Relaxed crystal structures

Ca8Ti7H4O20 (P1), relaxed in r2SCAN+U:
{"group": "P1", "cell": {"a": 5.383, "b": 5.457, "c": 15.421, "alpha": 90.57, "beta": 90.65, "gamma": 90.17}, "sites": [["Ti", "1a", 0, 0.5, 0.007], ["H", "1a", 0.6677, 0.4654, 0.0195], ["H", "1a", 0.2101, 0.2494, 0.9816], ["H", "1a", 0.2696, 0.6787, 0.9878], ["H", "1a", 0.9283, 0.8232, 0.0185], ["Ti", "1a", -0.0093, 0.482, 0.2677], ["Ti", "1a", 0.4975, -0.0163, 0.2579], ["Ti", "1a", 0.0053, 0.4874, 0.513], ["Ti", "1a", 0.5027, -0.0128, 0.5114], ["Ti", "1a", 0.0086, 0.4865, 0.7571], ["Ti", "1a", 0.5177, -0.0123, 0.7649], ["Ca", "1a", 1.0083, 0.0144, 0.1475], ["Ca", "1a", 0.4863, 0.5258, 0.1452], ["Ca", "1a", 0.0056, 0.944, 0.3885], ["Ca", "1a", 0.4886, 0.4386, 0.3882], ["Ca", "1a", 1.002, 0.0281, 0.6346], ["Ca", "1a", 0.5178, 0.5337, 0.6343], ["Ca", "1a", 0.0211, 0.9525, 0.8776], ["Ca", "1a", 0.5002, 0.4449, 0.8812], ["O", "1a", 0.0528, 0.4486, 0.1255], ["O", "1a", 0.4233, 0.9491, 0.1436], ["O", "1a", 0.9205, 0.4999, 0.3853], ["O", "1a", 0.5756, 0.0026, 0.3871], ["O", "1a", 0.0889, 0.4719, 0.6345], ["O", "1a", 0.4305, 0.9668, 0.6323], ["O", "1a", 0.9289, 0.509, 0.8859], ["O", "1a", 0.602, 0.0277, 0.8769], ["O", "1a", 0.7059, 0.2719, 0.2407], ["O", "1a", 0.2005, 0.187, 0.2791], ["O", "1a", 0.2875, 0.6779, 0.2795], ["O", "1a", 0.7943, 0.767, 0.2422], ["O", "1a", 0.7154, 0.2789, 0.5305], ["O", "1a", 0.2114, 0.1978, 0.4901], ["O", "1a", 0.2909, 0.6945, 0.489], ["O", "1a", 0.7976, 0.7757, 0.5298], ["O", "1a", 0.7224, 0.2873, 0.7356], ["O", "1a", 0.2184, 0.2063, 0.7789], ["O", "1a", 0.2995, 0.7036, 0.7817], ["O", "1a", 0.8058, 0.782, 0.739]]}

Ca10Ti9H4O26 (Pm), relaxed in r2SCAN+U:
{"group": "Pm", "cell": {"a": 5.375, "b": 19.188, "c": 5.46, "beta": 90.3}, "sites": [["Ca", "1a", 0, 0, 0], ["Ca", "1a", 0.483, 0, 0.5039], ["Ca", "2c", 0.4867, 0.3944, 0.5126], ["Ca", "2c", 0.5022, 0.1983, 0.4159], ["Ca", "2c", 0.9857, 0.1981, 0.9198], ["Ca", "2c", 0.9932, 0.3941, 0.0006], ["Ti", "1b", 0.9612, 0.5, 0.4835], ["Ti", "2c", 0.4911, 0.1006, 0.9593], ["Ti", "2c", 0.4965, 0.3037, 0.9661], ["Ti", "2c", 0.9916, 0.0984, 0.4592], ["Ti", "2c", 0.9944, 0.2955, 0.463], ["O", "1a", 0.5699, 0, 0.9407], ["O", "1a", 0.9135, 0, 0.4394], ["O", "2c", 0.0719, 0.1997, 0.4808], ["O", "2c", 0.1966, 0.3162, 0.7478], ["O", "2c", 0.2008, 0.0831, 0.7493], ["O", "2c", 0.2825, 0.0834, 0.2519], ["O", "2c", 0.2833, 0.3153, 0.2524], ["O", "2c", 0.4159, 0.1977, 0.9788], ["O", "2c", 0.5686, 0.3947, 0.9395], ["O", "2c", 0.7012, 0.284, 0.6601], ["O", "2c", 0.7038, 0.1157, 0.669], ["O", "2c", 0.7851, 0.116, 0.1713], ["O", "2c", 0.79, 0.2834, 0.1668], ["O", "2c", 0.9219, 0.4039, 0.4336], ["H", "1b", 0.167, 0.5, 0.2131], ["H", "1b", 0.2534, 0.5, 0.6351], ["H", "1b", 0.6332, 0.5, 0.5174], ["H", "1b", 0.9295, 0.5, 0.8065]]}

Ca14Ti13H2O39 (Pm), relaxed in r2SCAN+U:
{"group": "Pm", "cell": {"a": 5.373, "b": 26.855, "c": 5.465, "beta": 89.97}, "sites": [["Ca", "1a", 0.501, 0, 0.416], ["Ca", "1a", 0.9833, 0, 0.9176], ["Ca", "2c", -0.0005, 0.1419, 0.0004], ["Ca", "2c", 0.4815, 0.1419, 0.5027], ["Ca", "2c", 0.5038, 0.421, 0.5046], ["Ca", "2c", 0.5026, 0.2837, 0.4158], ["Ca", "2c", 0.9825, 0.2842, 0.9186], ["Ca", "2c", 0.977, 0.4244, 0.9913], ["Ti", "1b", 0.0307, 0.5, 0.4641], ["Ti", "2c", 0.4919, 0.0714, 0.9592], ["Ti", "2c", 0.9918, 0.0706, 0.4591], ["Ti", "2c", 0.4887, 0.2143, 0.9589], ["Ti", "2c", 0.4915, 0.359, 0.9634], ["Ti", "2c", 0.9895, 0.2117, 0.4587], ["Ti", "2c", 0.9986, 0.3531, 0.4607], ["O", "1a", 0.0703, 0, 0.4789], ["O", "1a", 0.4139, 0, 0.9793], ["O", "2c", 0.5693, 0.1417, 0.939], ["O", "2c", 0.9124, 0.1421, 0.4395], ["O", "2c", 0.2004, 0.0826, 0.7486], ["O", "2c", 0.2814, 0.0826, 0.2495], ["O", "2c", 0.7015, 0.0593, 0.6687], ["O", "2c", 0.7826, 0.0594, 0.1698], ["O", "2c", 0.07, 0.2847, 0.4785], ["O", "2c", 0.1939, 0.3668, 0.7493], ["O", "2c", 0.2005, 0.2015, 0.7485], ["O", "2c", 0.282, 0.2013, 0.2508], ["O", "2c", 0.2827, 0.3663, 0.254], ["O", "2c", 0.4144, 0.2832, 0.9793], ["O", "2c", 0.5572, 0.4242, 0.9382], ["O", "2c", 0.7012, 0.345, 0.663], ["O", "2c", 0.7027, 0.2248, 0.6692], ["O", "2c", 0.7836, 0.2249, 0.1705], ["O", "2c", 0.7858, 0.3458, 0.1696], ["O", "2c", 0.9292, 0.4324, 0.4365], ["O", "1b", 0.3514, 0.5, 0.4994], ["H", "1b", 0.9115, 0.5, 0.7717], ["H", "1b", 1.0243, 0.5, 0.1349]]}

Ca12Ti11H2O33 (P1), relaxed in r2SCAN+U:
{"group": "P1", "cell": {"a": 5.363, "b": 23.105, "c": 5.47, "alpha": 89.79, "beta": 90, "gamma": 90.67}, "sites": [["Ti", "1a", 0.08, 0.498, 0.015], ["O", "1a", 0.4036, 0.4948, 0.0048], ["H", "1a", 0.9801, 0.495, 0.3264], ["H", "1a", -0.0472, 0.5051, 0.7127], ["Ti", "1a", 0.0161, -0.0016, 0.0147], ["Ti", "1a", 0.516, -0.0015, 0.5148], ["Ti", "1a", 0.5216, 0.1649, 0.5121], ["Ti", "1a", 0.51, 0.8321, 0.5182], ["Ti", "1a", 1.0224, 0.1624, 0.0121], ["Ti", "1a", 0.0101, 0.8345, 0.0182], ["Ti", "1a", 0.532, 0.3331, 0.5129], ["Ti", "1a", 0.4983, 0.6638, 0.5133], ["Ti", "1a", 0.0395, 0.3267, 0.0134], ["Ti", "1a", 0.9982, 0.6701, 1.0159], ["Ca", "1a", 0.0282, 0.081, 0.5554], ["Ca", "1a", 1.0039, 0.916, 0.4746], ["Ca", "1a", 0.51, 0.0809, 0.058], ["Ca", "1a", 0.5222, 0.916, 0.9721], ["Ca", "1a", 0.5395, 0.2455, 0.9666], ["Ca", "1a", 0.4951, 0.7515, 0.0629], ["Ca", "1a", 1.0189, 0.2466, 0.471], ["Ca", "1a", 0.0108, 0.7509, 0.5591], ["Ca", "1a", 0.5503, 0.4047, 0.0503], ["Ca", "1a", 0.5042, 0.591, 0.9692], ["Ca", "1a", 1.0205, 0.4098, 0.5473], ["Ca", "1a", 0.0034, 0.5879, 0.4813], ["O", "1a", 0.2251, 0.012, 0.3046], ["O", "1a", 0.8071, 0.9849, 0.7259], ["O", "1a", 0.3069, 0.012, 0.8059], ["O", "1a", 0.7252, 0.9849, 0.2246], ["O", "1a", 0.5978, 0.0808, 0.4938], ["O", "1a", 0.4345, 0.9161, 0.5365], ["O", "1a", 0.9412, 0.0811, 0.9938], ["O", "1a", 0.0907, 0.9158, 0.0364], ["O", "1a", 0.2324, 0.1502, 0.3023], ["O", "1a", 0.8003, 0.8467, 0.7274], ["O", "1a", 0.3146, 0.15, 0.8047], ["O", "1a", 0.7173, 0.8466, 0.2252], ["O", "1a", 0.736, 0.1772, 0.2219], ["O", "1a", 0.2968, 0.8198, 0.8088], ["O", "1a", 0.8177, 0.1774, 0.7235], ["O", "1a", 0.2141, 0.8197, 0.3071], ["O", "1a", 0.1068, 0.247, 0.0306], ["O", "1a", 0.9268, 0.75, 0.9987], ["O", "1a", 0.4517, 0.2452, 0.5315], ["O", "1a", 0.5789, 0.7517, 0.5], ["O", "1a", 0.2321, 0.3422, 0.3027], ["O", "1a", 0.7975, 0.6545, 0.7297], ["O", "1a", 0.3232, 0.3417, 0.804], ["O", "1a", 0.7077, 0.6554, 0.2276], ["O", "1a", 0.7397, 0.3165, 0.2134], ["O", "1a", 0.2943, 0.6796, 0.8209], ["O", "1a", 0.8251, 0.3188, 0.7211], ["O", "1a", 0.2042, 0.6792, 0.313], ["O", "1a", 0.6018, 0.4092, 0.4827], ["O", "1a", 0.4266, 0.5876, 0.5451], ["O", "1a", 0.979, 0.4184, 0.9895], ["O", "1a", 0.0489, 0.5799, 0.0428]]}

Ca6Ti5O14H3(OH) (Pm), no spin, relaxed in r2SCAN+U:
{"group": "Pm", "cell": {"a": 5.377, "b": 11.53, "c": 5.468, "beta": 90.46}, "sites": [["Ca", "1a", 0, 0, 0], ["Ca", "1a", 0.4891, 0, 0.5026], ["Ca", "2c", 0.0028, 0.325, 0.9322], ["Ca", "2c", 0.4987, 0.3237, 0.4044], ["Ti", "1b", 0.0201, 0.5, 0.4586], ["Ti", "2c", 0.497, 0.1713, 0.9519], ["Ti", "2c", 0.9966, 0.1631, 0.4589], ["O", "1a", 0.5678, 0, 0.9406], ["O", "1a", 0.9194, 0, 0.4405], ["O", "1b", 0.8109, 0.5, 0.7513], ["O", "2c", 0.0623, 0.3378, 0.4806], ["O", "2c", 0.1952, 0.142, 0.754], ["O", "2c", 0.286, 0.1425, 0.2601], ["O", "2c", 0.4274, 0.3263, 0.9796], ["O", "2c", 0.7016, 0.1917, 0.6633], ["O", "2c", 0.7923, 0.1922, 0.1706], ["H", "1b", 0.1052, 0.5, 0.1493], ["H", "1b", 0.3544, 0.5, 0.4815], ["H", "1b", 0.6466, 0.5, 0.8235], ["H", "1b", 0.7466, 0.5, 0.2714]]}

Ca14Ti13O38H3(OH) (Pm), relaxed in r2SCAN+U:
{"group": "Pm", "cell": {"a": 5.368, "b": 26.809, "c": 5.459, "beta": 90.15}, "sites": [["Ca", "1a", 0.501, 0, 0.416], ["Ca", "1a", 0.9834, 0, 0.9176], ["Ca", "2c", 1, 0.1422, 0.0002], ["Ca", "2c", 0.4821, 0.1422, 0.5025], ["Ca", "2c", 0.4902, 0.4242, 0.51], ["Ca", "2c", 0.5008, 0.2844, 0.4162], ["Ca", "2c", 0.9843, 0.2844, 0.9176], ["Ca", "2c", 0.9885, 0.4251, 0.9882], ["Ti", "1b", 0.9691, 0.5, 0.4625], ["Ti", "2c", 0.4923, 0.0715, 0.9592], ["Ti", "2c", 0.9921, 0.0708, 0.4591], ["Ti", "2c", 0.4894, 0.2149, 0.9589], ["Ti", "2c", 0.494, 0.3599, 0.9647], ["Ti", "2c", 0.9897, 0.2123, 0.4583], ["Ti", "2c", 0.9946, 0.354, 0.4597], ["O", "1a", 0.0703, 0, 0.4792], ["O", "1a", 0.4144, 0, 0.9785], ["O", "2c", 0.5693, 0.1421, 0.9395], ["O", "2c", 0.9131, 0.1424, 0.4389], ["O", "2c", 0.2004, 0.0829, 0.7487], ["O", "2c", 0.2821, 0.0827, 0.2496], ["O", "2c", 0.7015, 0.0596, 0.6683], ["O", "2c", 0.7832, 0.0595, 0.1692], ["O", "2c", 0.0694, 0.2852, 0.4789], ["O", "2c", 0.1966, 0.3679, 0.7483], ["O", "2c", 0.2001, 0.202, 0.7491], ["O", "2c", 0.2825, 0.202, 0.2508], ["O", "2c", 0.2853, 0.3675, 0.2535], ["O", "2c", 0.4157, 0.2841, 0.9788], ["O", "2c", 0.5609, 0.4259, 0.9408], ["O", "2c", 0.6999, 0.3461, 0.6606], ["O", "2c", 0.702, 0.2252, 0.6682], ["O", "2c", 0.7842, 0.2253, 0.1696], ["O", "2c", 0.7898, 0.3459, 0.1649], ["O", "2c", 0.9259, 0.4304, 0.4382], ["O", "1b", 0.181, 0.5, 0.169], ["H", "1b", 0.8834, 0.5, 0.773], ["H", "1b", 0.6342, 0.5, 0.4385], ["H", "1b", 0.3455, 0.5, 0.0958], ["H", "1b", 0.243, 0.5, 0.6493]]}

Ca10Ti9H4O26 (Pm), relaxed in r2SCAN:
{"group": "Pm", "cell": {"a": 5.364, "b": 19.171, "c": 5.471, "beta": 90.41}, "sites": [["Ca", "1a", 0, 0, 0], ["Ca", "1a", 0.4813, 0, 0.5069], ["Ca", "2c", 0.4936, 0.3952, 0.5206], ["Ca", "2c", 0.5024, 0.1988, 0.4174], ["Ca", "2c", 0.9852, 0.1982, 0.9173], ["Ca", "2c", 0.9876, 0.3937, 0.99], ["Ti", "1b", 0.9815, 0.5, 0.4553], ["Ti", "2c", 0.4875, 0.1001, 0.9646], ["Ti", "2c", 0.4937, 0.3038, 0.9701], ["Ti", "2c", 0.9865, 0.0985, 0.4607], ["Ti", "2c", 0.9951, 0.2952, 0.4608], ["O", "1a", 0.572, 0, 0.938], ["O", "1a", 0.916, 0, 0.4379], ["O", "2c", 0.0727, 0.1996, 0.478], ["O", "2c", 0.2014, 0.3157, 0.7451], ["O", "2c", 0.2039, 0.0831, 0.7465], ["O", "2c", 0.2866, 0.0834, 0.2488], ["O", "2c", 0.2888, 0.3148, 0.2536], ["O", "2c", 0.4196, 0.1976, 0.9759], ["O", "2c", 0.5659, 0.3947, 0.9419], ["O", "2c", 0.7071, 0.2851, 0.6596], ["O", "2c", 0.7076, 0.1155, 0.6658], ["O", "2c", 0.7886, 0.1156, 0.1686], ["O", "2c", 0.7932, 0.2833, 0.1648], ["O", "2c", 0.9256, 0.4042, 0.4265], ["H", "1b", 0.3147, 0.5, 0.402], ["H", "1b", 0.1487, 0.5, 0.7376], ["H", "1b", 0.7097, 0.5, 0.6455], ["H", "1b", 1.0371, 0.5, 0.1356]]}

Ca6Ti5H4O14 (P1), no spin, relaxed in r2SCAN+U:
{"group": "P1", "cell": {"a": 5.396, "b": 12.193, "c": 5.431, "alpha": 102.79, "beta": 89.72, "gamma": 78.1}, "sites": [["Ti", "1a", 0.724, 0.471, 0.48], ["H", "1a", 0.9751, 0.4463, 0.6996], ["H", "1a", 0.9911, 0.4408, 0.2704], ["H", "1a", 0.3835, 0.489, 0.5052], ["H", "1a", 0.6381, 0.4827, 0.1627], ["Ca", "1a", 0.4779, -0.0214, 0.3126], ["Ca", "1a", 0.9577, -0.0219, 0.8131], ["Ca", "1a", 0.3072, 0.306, 0.3935], ["Ca", "1a", 0.6327, 0.6584, 0.0729], ["Ca", "1a", 0.8272, 0.3023, 0.8923], ["Ca", "1a", 0.1133, 0.6542, 0.569], ["Ti", "1a", 0.3948, 0.154, 0.859], ["Ti", "1a", 0.535, 0.8202, 0.6913], ["Ti", "1a", 0.8986, 0.1359, 0.3492], ["Ti", "1a", 0.0514, 0.8021, 0.183], ["O", "1a", 0.0479, -0.021, 0.2527], ["O", "1a", 0.3907, -0.0268, 0.7517], ["O", "1a", 0.1656, 0.1712, 0.5785], ["O", "1a", 0.2719, 0.7821, 0.8826], ["O", "1a", 0.0851, 0.1713, 0.0804], ["O", "1a", 0.3573, 0.7843, 0.3854], ["O", "1a", 0.6965, 0.1143, 0.6294], ["O", "1a", 0.8286, 0.8345, 0.4999], ["O", "1a", 0.6152, 0.114, 0.133], ["O", "1a", 0.7432, 0.8333, -0.0074], ["O", "1a", 0.4021, 0.3016, 0.9544], ["O", "1a", 0.6928, 0.6288, 0.6201], ["O", "1a", 0.7257, 0.3146, 0.4617], ["O", "1a", 0.0519, 0.6519, 0.135]]}

Ca14Ti13H2O39 (Pm), no spin, relaxed in r2SCAN+U:
{"group": "Pm", "cell": {"a": 5.38, "b": 26.891, "c": 5.453, "beta": 90.03}, "sites": [["Ca", "1a", 0.501, 0, 0.416], ["Ca", "1a", 0.9839, 0, 0.9177], ["Ca", "2c", 0.9994, 0.1418, -0.0012], ["Ca", "2c", 0.4824, 0.1417, 0.5013], ["Ca", "2c", 0.4863, 0.4235, 0.5071], ["Ca", "2c", 0.4998, 0.2833, 0.4177], ["Ca", "2c", 0.9842, 0.2833, 0.9173], ["Ca", "2c", 0.9826, 0.4207, 0.976], ["Ti", "1b", 0.9598, 0.5, 0.4115], ["Ti", "2c", 0.4927, 0.0713, 0.9585], ["Ti", "2c", 0.9925, 0.0706, 0.4587], ["Ti", "2c", 0.4889, 0.2141, 0.959], ["Ti", "2c", 0.4911, 0.3587, 0.9623], ["Ti", "2c", 0.9892, 0.2117, 0.4572], ["Ti", "2c", 0.9923, 0.3529, 0.4592], ["O", "1a", 0.0701, 0, 0.478], ["O", "1a", 0.414, 0, 0.9781], ["O", "2c", 0.569, 0.1416, 0.9381], ["O", "2c", 0.9129, 0.142, 0.4392], ["O", "2c", 0.2003, 0.0825, 0.7478], ["O", "2c", 0.2813, 0.0825, 0.2487], ["O", "2c", 0.7014, 0.0593, 0.6679], ["O", "2c", 0.7824, 0.0594, 0.1687], ["O", "2c", 0.069, 0.2843, 0.4727], ["O", "2c", 0.2014, 0.3645, 0.7441], ["O", "2c", 0.2004, 0.2017, 0.7483], ["O", "2c", 0.2825, 0.2009, 0.2501], ["O", "2c", 0.2798, 0.368, 0.2483], ["O", "2c", 0.4163, 0.283, 0.982], ["O", "2c", 0.5613, 0.4239, 0.9275], ["O", "2c", 0.7034, 0.3438, 0.662], ["O", "2c", 0.7026, 0.2246, 0.668], ["O", "2c", 0.7843, 0.2242, 0.1687], ["O", "2c", 0.7879, 0.346, 0.166], ["O", "2c", 0.9257, 0.4304, 0.4673], ["O", "1b", 0.0468, 0.5, 0.1058], ["H", "1b", 0.2379, 0.5, 0.5998], ["H", "1b", 0.6255, 0.5, 0.4303]]}

Ca14Ti13H2O39 (Pm), relaxed in r2SCAN:
{"group": "Pm", "cell": {"a": 5.378, "b": 26.865, "c": 5.448, "beta": 90.09}, "sites": [["Ca", "1a", 0.501, 0, 0.416], ["Ca", "1a", 0.9858, 0, 0.9167], ["Ca", "2c", 1.0006, 0.1418, 0.9963], ["Ca", "2c", 0.483, 0.1417, 0.5006], ["Ca", "2c", 0.4888, 0.4237, 0.5037], ["Ca", "2c", 0.5009, 0.2834, 0.4167], ["Ca", "2c", 0.9862, 0.2834, 0.9153], ["Ca", "2c", 0.9857, 0.4207, 0.9723], ["Ti", "1b", 0.9636, 0.5, 0.4085], ["Ti", "2c", 0.4916, 0.0716, 0.9605], ["Ti", "2c", 0.99, 0.0703, 0.4585], ["Ti", "2c", 0.4879, 0.214, 0.9595], ["Ti", "2c", 0.4931, 0.3591, 0.9609], ["Ti", "2c", 0.9873, 0.2116, 0.4558], ["Ti", "2c", 0.9938, 0.3528, 0.457], ["O", "1a", 0.0722, 0, 0.4738], ["O", "1a", 0.4191, 0, 0.9737], ["O", "2c", 0.5715, 0.1416, 0.9351], ["O", "2c", 0.9168, 0.142, 0.4369], ["O", "2c", 0.2047, 0.0825, 0.7439], ["O", "2c", 0.2853, 0.0824, 0.2446], ["O", "2c", 0.7063, 0.0594, 0.664], ["O", "2c", 0.7862, 0.0597, 0.1655], ["O", "2c", 0.0707, 0.2844, 0.4686], ["O", "2c", 0.2056, 0.3644, 0.7403], ["O", "2c", 0.2045, 0.2019, 0.7446], ["O", "2c", 0.2863, 0.2011, 0.2463], ["O", "2c", 0.2825, 0.368, 0.2446], ["O", "2c", 0.4208, 0.283, 0.9779], ["O", "2c", 0.5638, 0.4242, 0.9252], ["O", "2c", 0.7074, 0.3441, 0.6595], ["O", "2c", 0.707, 0.2245, 0.6644], ["O", "2c", 0.788, 0.224, 0.1654], ["O", "2c", 0.7904, 0.3463, 0.1632], ["O", "2c", 0.9295, 0.4305, 0.465], ["O", "1b", 0.0519, 0.5, 0.1034], ["H", "1b", 0.2403, 0.5, 0.5988], ["H", "1b", 0.6296, 0.5, 0.4278]]}

Ca14Ti13H4O38 (Pm), relaxed in r2SCAN+U:
{"group": "Pm", "cell": {"a": 5.372, "b": 26.829, "c": 5.458, "beta": 90.2}, "sites": [["Ca", "1a", 0.501, 0, 0.416], ["Ca", "1a", 0.9834, 0, 0.9182], ["Ca", "2c", -0.0004, 0.1421, 0.0002], ["Ca", "2c", 0.482, 0.1421, 0.5023], ["Ca", "2c", 0.4854, 0.4246, 0.5113], ["Ca", "2c", 0.5011, 0.2841, 0.4158], ["Ca", "2c", 0.9837, 0.284, 0.9189], ["Ca", "2c", 0.9923, 0.4243, 0.0004], ["Ti", "1b", 0.9602, 0.5, 0.4836], ["Ti", "2c", 0.4928, 0.0715, 0.9589], ["Ti", "2c", 0.9927, 0.0707, 0.4593], ["Ti", "2c", 0.4888, 0.2148, 0.9586], ["Ti", "2c", 0.4957, 0.3598, 0.965], ["Ti", "2c", 0.9896, 0.212, 0.4584], ["Ti", "2c", 0.9938, 0.3535, 0.4623], ["O", "1a", 0.0699, 0, 0.4796], ["O", "1a", 0.4137, 0, 0.9787], ["O", "2c", 0.5687, 0.142, 0.94], ["O", "2c", 0.9124, 0.1423, 0.4391], ["O", "2c", 0.1996, 0.0828, 0.7489], ["O", "2c", 0.281, 0.0826, 0.2499], ["O", "2c", 0.7008, 0.0595, 0.6687], ["O", "2c", 0.7823, 0.0594, 0.1696], ["O", "2c", 0.0704, 0.2852, 0.48], ["O", "2c", 0.1953, 0.3685, 0.7474], ["O", "2c", 0.1998, 0.2017, 0.7491], ["O", "2c", 0.2816, 0.2018, 0.2511], ["O", "2c", 0.2818, 0.368, 0.2518], ["O", "2c", 0.414, 0.2837, 0.9786], ["O", "2c", 0.567, 0.4248, 0.9392], ["O", "2c", 0.6994, 0.3455, 0.66], ["O", "2c", 0.7021, 0.225, 0.6689], ["O", "2c", 0.7834, 0.2252, 0.1705], ["O", "2c", 0.7882, 0.3451, 0.1663], ["O", "2c", 0.9206, 0.4313, 0.4331], ["H", "1b", 0.1671, 0.5, 0.2133], ["H", "1b", 0.2526, 0.5, 0.6351], ["H", "1b", 0.632, 0.5, 0.5175], ["H", "1b", 0.9279, 0.5, 0.8067]]}

Ca10Ti9H4O26 (Pm), relaxed in r2SCANh:
{"group": "Pm", "cell": {"a": 5.363, "b": 19.131, "c": 5.438, "beta": 90.36}, "sites": [["Ca", "1a", 0, 0, 0], ["Ca", "1a", 0.4831, 0, 0.506], ["Ca", "2c", 0.4883, 0.3948, 0.5121], ["Ca", "2c", 0.5024, 0.1984, 0.4203], ["Ca", "2c", 0.9878, 0.1982, 0.9234], ["Ca", "2c", 0.9963, 0.394, 0.0012], ["Ti", "1b", 0.965, 0.5, 0.4868], ["Ti", "2c", 0.4891, 0.1004, 0.9649], ["Ti", "2c", 0.4985, 0.3041, 0.9686], ["Ti", "2c", 0.9886, 0.0984, 0.4624], ["Ti", "2c", 0.9957, 0.2952, 0.4651], ["O", "1a", 0.5707, 0, 0.9422], ["O", "1a", 0.9181, 0, 0.4417], ["O", "2c", 0.0718, 0.1998, 0.4805], ["O", "2c", 0.2003, 0.3159, 0.7474], ["O", "2c", 0.2051, 0.0834, 0.7488], ["O", "2c", 0.2856, 0.0839, 0.2514], ["O", "2c", 0.2846, 0.3148, 0.2522], ["O", "2c", 0.4213, 0.1975, 0.9777], ["O", "2c", 0.5688, 0.3947, 0.9427], ["O", "2c", 0.7051, 0.2847, 0.6618], ["O", "2c", 0.7088, 0.1151, 0.6697], ["O", "2c", 0.7881, 0.1153, 0.1725], ["O", "2c", 0.7915, 0.2839, 0.1687], ["O", "2c", 0.9257, 0.4044, 0.4348], ["H", "1b", 0.1789, 0.5, 0.2217], ["H", "1b", 0.2541, 0.5, 0.6424], ["H", "1b", 0.6394, 0.5, 0.5296], ["H", "1b", 0.9305, 0.5, 0.8096]]}
